Relaxed crystal structures

YH2Se2Br (P21/m), relaxed in rev-vdW-DF2:
{"group": "P2_1/m", "cell": {"a": 7.717, "b": 4.014, "c": 8.37, "beta": 100.5}, "sites": [["Y", "2e", 0.1306, 0.25, 0.2678], ["H", "2e", 0.2788, 0.25, 0.8341], ["H", "2e", 0.6434, 0.25, 0.3878], ["Se", "2e", 0.1115, 0.25, 0.8991], ["Se", "2e", 0.8332, 0.25, 0.4663], ["Br", "2e", 0.6113, 0.25, 0.7861]]}

YSBr (Pmmn), relaxed in rev-vdW-DF2:
{"group": "Pmmn", "origin": 2, "cell": {"a": 4.058, "b": 5.362, "c": 8.096}, "sites": [["Y", "2a", 0.25, 0.25, 0.1405], ["S", "2b", 0.25, 0.75, 0.0874], ["Br", "2b", 0.25, 0.75, 0.6188]]}

Y2Br3 (C2/m), relaxed in rev-vdW-DF2:
{"group": "C2/m", "cell": {"a": 16.233, "b": 3.892, "c": 10.636, "beta": 119.22}, "sites": [["Y", "4i", 0.0821, 0, 0.9525], ["Y", "4i", 0.6345, 0, 0.2875], ["Br", "4i", 0.7276, 0, 0.1194], ["Br", "4i", 0.4528, 0, 0.2698], ["Br", "4i", 0.1583, 0, 0.5116]]}

YThS4Br (Pmm2), relaxed in rev-vdW-DF2:
{"group": "Pmm2", "cell": {"a": 4.108, "b": 5.416, "c": 8.944}, "sites": [["Y", "1a", 0, 0, 0.38], ["Th", "1d", 0.5, 0.5, 0.6711], ["S", "1b", 0, 0.5, 0.4427], ["S", "1c", 0.5, 0, 0.5778], ["S", "2g", 0, 0.3047, 0.8546], ["Br", "1c", 0.5, 0, 0.164]]}

Y2Se3Br (Cmcm), relaxed in rev-vdW-DF2:
{"group": "Cmcm", "cell": {"a": 4.095, "b": 29.486, "c": 5.489}, "sites": [["Y", "4c", 0, 0.1555, 0.25], ["Y", "4c", 0, 0.4375, 0.25], ["Se", "4a", 0, 0, 0], ["Se", "4c", 0, 0.5905, 0.25], ["Se", "4c", 0, 0.8688, 0.25], ["Br", "4c", 0, 0.7214, 0.25]]}

Y2Se3Br (Immm), relaxed in rev-vdW-DF2:
{"group": "Immm", "cell": {"a": 4.075, "b": 5.647, "c": 29.05}, "sites": [["Y", "4j", 0.5, 0, 0.0681], ["Y", "4j", 0.5, 0, 0.6553], ["Se", "4g", 0, 0.2151, 0], ["Se", "4i", 0, 0, 0.589], ["Se", "4i", 0, 0, 0.1363], ["Br", "4i", 0, 0, 0.7223]]}

Y2Se3Br (C2/m), relaxed in rev-vdW-DF2:
{"group": "C2/m", "cell": {"a": 7.03, "b": 29.211, "c": 4.115, "beta": 126.6}, "sites": [["Y", "4g", 0, 0.0702, 0], ["Y", "4g", 0, 0.3453, 0], ["Se", "4h", 0, 0.1375, 0.5], ["Se", "4h", 0, 0.4112, 0.5], ["Se", "4i", 0.2076, 0, 0.6283], ["Br", "4h", 0, 0.2791, 0.5]]}

Y(OH)2Br (P21/m), relaxed in rev-vdW-DF2:
{"group": "P2_1/m", "cell": {"a": 6.875, "b": 3.673, "c": 6.265, "beta": 106.22}, "sites": [["Y", "2e", 0.1043, 0.25, 0.2833], ["H", "2e", 0.2229, 0.25, 0.8778], ["H", "2e", 0.7038, 0.25, 0.3632], ["O", "2e", 0.0853, 0.25, 0.895], ["O", "2e", 0.845, 0.25, 0.4555], ["Br", "2e", 0.5693, 0.25, 0.7748]]}
